Relaxed structures from a DFT study of the reaction O-H* + SiPh(OMe)3 → O-Si(OMe)3* + C6H6 (first ligand exchange) on amorphous SiO2 with 4.1 OH per nm²

They can include metastable forms and reference structures, such as a clean host or a free molecule. Learned potentials proposed many of the starting structures, and made any amorphous part.

A slab (C3H20O63Si30), relaxed in r2SCAN+rVV10 with the first 34 atoms held:
116
Lattice="12.0481 0 0 -0.1842 12.0409 0 0 0 27.5" pbc="T T F"
H 6.495 8.504 6
H 1.397 2.37 6.221
H 5.891 4.253 6.189
H 11.44 11.547 6.235
O 0.269 11.591 6.618
O 0.771 2.226 6.933
O 8.161 3.645 7.092
H 10.633 4.226 7.212
Si 6.606 3.958 7.436
Si 6.571 8.685 7.449
Si 0.771 0.764 7.654
O 7.192 10.182 7.743
H 2.94 4.14 7.884
Si 9.444 3.98 8.027
O 5.941 2.668 8.148
O 7.549 7.546 8.092
O 5.076 8.57 8.086
O 2.237 0.405 8.21
O 6.488 5.182 8.481
O 9.145 0.083 8.704
O 11.695 0.874 8.784
O 9.067 5.368 8.81
O 3.884 10.753 8.875
O 9.703 2.679 8.951
Si 7.654 6.183 8.968
Si 7.948 10.878 9
Si 3.326 0.06 9.347
Si 10.2 1.178 9.301
Si 4.285 9.267 9.312
O 8.806 9.659 9.647
O 2.968 8.441 9.835
O 6.863 11.426 10.101
O 5.329 9.28 10.562
O 2.308 11.819 10.685
Si 3.019 4.297 9.33
O 3.03 5.894 9.446
O 4.471 1.163 9.66
Si 5.368 2.512 9.67
O 4.385 3.743 9.99
O 1.807 3.614 10.167
O 7.332 6.421 10.54
Si 2.861 7.016 10.562
O 6.528 2.615 10.812
O 10.341 1.089 10.903
Si 9.203 9.471 11.211
O 1.415 6.778 11.257
O 11.723 3.263 11.548
O 10.69 10.003 11.474
O 4.141 7.022 11.571
Si 1.289 3.316 11.675
O 9.01 7.961 11.724
Si 7.107 11.48 11.703
O 9.036 3.172 11.778
Si 10.445 2.353 11.923
Si 4.963 8.398 11.908
Si 7.604 2.428 12.017
Si 7.663 7.082 11.973
Si 2.01 0.289 12.141
O 7.951 0.852 12.057
O 8.183 10.356 12.098
O 1.957 1.926 12.223
O 0.326 11.811 12.37
O 6.409 7.994 12.491
O 1.656 4.579 12.663
Si 1.157 6.138 12.726
O 5.859 11.286 12.711
O 3.954 9.249 12.835
Si 11.418 10.593 12.79
O 7.95 6.051 13.179
O 11.677 6.211 13.285
O 0.247 9.344 13.325
O 2.766 11.628 13.268
O 10.714 1.827 13.416
O 7.125 2.757 13.527
O 1.942 7.18 13.709
O 10.325 11.215 13.837
Si 3.371 10.273 13.946
Si 1.163 8.48 14.344
Si 5.962 11.243 14.361
Si 10.313 0.677 14.486
H 8.036 10.405 14.485
Si 8.221 6.422 14.752
Si 11.232 6.603 14.816
O 9.708 7.085 14.847
O 7.154 10.244 14.843
O 6.233 0.695 14.92
O 8.764 0.974 14.854
Si 7.373 1.836 14.872
O 2.282 9.505 14.877
O 4.583 10.647 14.928
H 7.069 8.35 15.122
H 1.894 3.523 15.298
O 7.124 7.413 15.369
O 0.121 7.814 15.396
O 8.206 5.051 15.612
O 11.471 5.304 15.729
O 11.276 0.704 15.767
H 7.354 3.687 16.023
H 11.627 1.556 16.095
H 2.055 1.934 16.081
O 7.194 2.735 16.182
C 1.758 2.97 16.23
H 8.937 4.8 16.208
O 0.37 2.971 16.61
H 2.362 3.415 17.021
Si 11.598 4.32 16.993
O 10.057 3.897 17.297
H 0.193 7.067 17.949
H 10.124 1.982 18.11
O 0.313 5.007 18.236
H 8.587 2.852 18.26
C 9.667 2.953 18.309
C 0.021 6.317 18.724
H 11.033 6.383 19.068
H 9.972 3.312 19.294
H 0.686 6.511 19.563
